Relaxed point defects in Mg2V2O7 (P-1)

Each is one defect in a periodic cell, named by the atoms that it adds and removes. Nearby atoms may have rearranged, and its site needn't be the most stable one. Unless it was free, the lattice is the bulk crystal's, which may come from another functional.

One interstitial H atom (HMg12O42V12, net moment 1 μB), relaxed in r2SCAN with the lattice free:
67
Lattice="5.7695 -5.3462 0.0871 9.0725 5.3231 0.0628 20.8121 8.2967 10.1739" pbc="T T T"
O 5.869 2.944 0.418
O 10.83 2.978 0.373
O 6.699 -2.354 0.485
O 3.975 -0.582 0.773
O 8.876 -0.579 0.783
O 13.824 -0.597 0.867
Mg 4.604 1.346 0.893
Mg 9.538 1.341 0.941
Mg 14.529 1.328 0.996
V 7.261 3.418 1.417
V 12.318 3.354 1.397
V 8.095 -1.901 1.453
O 8.354 2.371 2.226
O 13.403 2.395 2.323
O 18.267 2.378 2.32
O 15.815 0.77 2.379
O 10.8 0.871 2.393
O 14.921 6.173 2.415
O 11.474 3.855 2.936
O 12.258 -1.395 3.002
O 16.43 3.936 3.063
V 16.249 -0.132 3.67
V 11.25 -0.049 3.675
V 15.375 5.265 3.698
Mg 12.918 2.816 4.306
Mg 17.883 2.787 4.342
Mg 17.116 8.102 4.312
O 14.843 -0.767 4.413
O 14.005 4.602 4.466
O 18.949 4.61 4.516
O 17.149 0.895 4.696
O 16.318 6.245 4.723
O 21.279 6.244 4.746
O 14.432 2.023 5.533
O 19.342 2 5.585
O 18.507 7.383 5.64
O 21.661 3.66 5.796
O 20.819 9.03 5.826
O 16.751 3.633 5.875
Mg 18.572 0.129 6.002
Mg 22.817 5.444 5.954
Mg 17.787 5.49 5.981
V 20.313 2.974 6.586
V 19.408 8.458 6.638
V 24.416 8.302 6.66
O 19.364 4.348 7.301
O 24.178 4.475 7.284
O 23.383 9.648 7.274
O 20.816 2.063 7.848
H 21.211 5.338 7.763
O 22.04 5.839 7.853
O 17.437 5.849 7.982
O 24.774 7.369 7.972
O 19.842 7.61 7.975
O 27.344 5.902 8.086
V 28.439 4.853 8.902
V 27.602 10.161 8.89
V 23.382 4.868 8.988
Mg 26.131 6.892 9.363
Mg 31.092 6.886 9.407
Mg 21.133 7.021 9.359
O 26.833 8.812 9.504
O 21.896 8.876 9.485
O 31.75 8.787 9.563
O 29.865 5.28 9.85
O 29.039 10.63 9.821
O 24.922 5.292 9.928

One O vacancy (Mg16O55V16, net moment 2 μB), relaxed in r2SCAN:
87
Lattice="9.0528 5.3515 0.0242 -2.3248 -2.3423 10.0661 -3.0338 -15.3766 20.1898" pbc="T T T"
V 7.225 3.46 1.437
V 1.531 -0.359 4.176
Mg 7.871 2.808 4.249
O -0.123 -0.733 4.379
O 2.472 -1.528 5.345
O 0.255 -3.33 5.489
O 4.503 2.077 5.453
Mg 3.842 0.236 5.911
V 1.207 -2.302 6.452
O 5.142 -0.935 7.135
O 0.247 -1.047 7.186
O 1.943 -3.161 7.613
O 5.879 2.162 7.777
O -0.721 -4.731 7.899
O 3.357 0.618 7.91
V 4.463 -0.416 8.743
Mg 2.979 -3.676 9.242
Mg 7.148 1.661 9.225
O 3.73 -1.766 9.38
O -1.295 -1.815 9.509
O 1.768 -5.358 9.602
O 5.897 0.022 9.65
O -0.615 -4.734 10.452
O 3.535 0.647 10.491
O 1.612 -2.874 10.602
O 6.507 -2.939 10.846
Mg -1.862 -6.345 10.932
Mg 2.242 -0.98 10.933
V 0.718 -4.076 11.394
V 5.747 -4.284 11.48
O 1.759 -5.15 12.278
O 5.954 0.023 12.276
O -0.677 -6.869 12.428
O 3.467 -1.579 12.381
O -0.111 -3.271 12.665
O 5.021 -3.773 13.042
V -0.174 -7.775 13.69
V 3.944 -2.452 13.673
Mg 1.619 -4.945 14.282
Mg 6.451 -4.868 14.319
O -1.545 -8.438 14.482
O 2.558 -3.098 14.465
O 0.754 -6.739 14.697
O 4.831 -1.422 14.688
O -1.167 -11.022 15.557
O 2.948 -5.666 15.618
O 1.111 -9.29 15.811
O 5.239 -3.977 15.79
Mg -2.727 -7.565 15.953
Mg 2.159 -7.522 16.011
V -0.247 -10.007 16.575
V 3.874 -4.614 16.596
O -1.32 -8.72 17.231
O 3.629 -8.662 17.287
O 0.237 -10.892 17.861
O 4.338 -5.456 17.911
O -2.323 -12.431 17.988
O 1.825 -7.087 18.028
V -2.001 -8.156 18.805
V 2.896 -8.142 18.833
V -1.266 -13.449 18.904
Mg 1.451 -11.391 19.342
Mg 5.593 -6.028 19.333
O -2.785 -9.477 19.49
O 2.14 -9.469 19.51
O 4.324 -7.654 19.754
O 0.219 -12.957 19.889
O -2.152 -12.421 20.623
O 1.982 -7.041 20.616
O 0.06 -10.554 20.923
Mg 5.617 -8.688 20.901
O 5.024 -10.591 21.028
Mg 0.657 -8.609 21.076
V -0.667 -11.946 21.499
O 4.532 -7.705 22.335
O 0.359 -12.99 22.414
O 1.876 -9.127 22.558
O -1.476 -11.433 23.082
O 3.412 -11.398 23.139
V 2.386 -10.05 23.809
Mg -0.031 -12.484 24.394
O 1.036 -10.72 24.606
O 3.326 -9.058 24.816
O -0.781 -14.307 24.886
O 3.719 -11.639 25.905
Mg -4.298 -15.203 26.086
V 2.365 -12.307 26.694
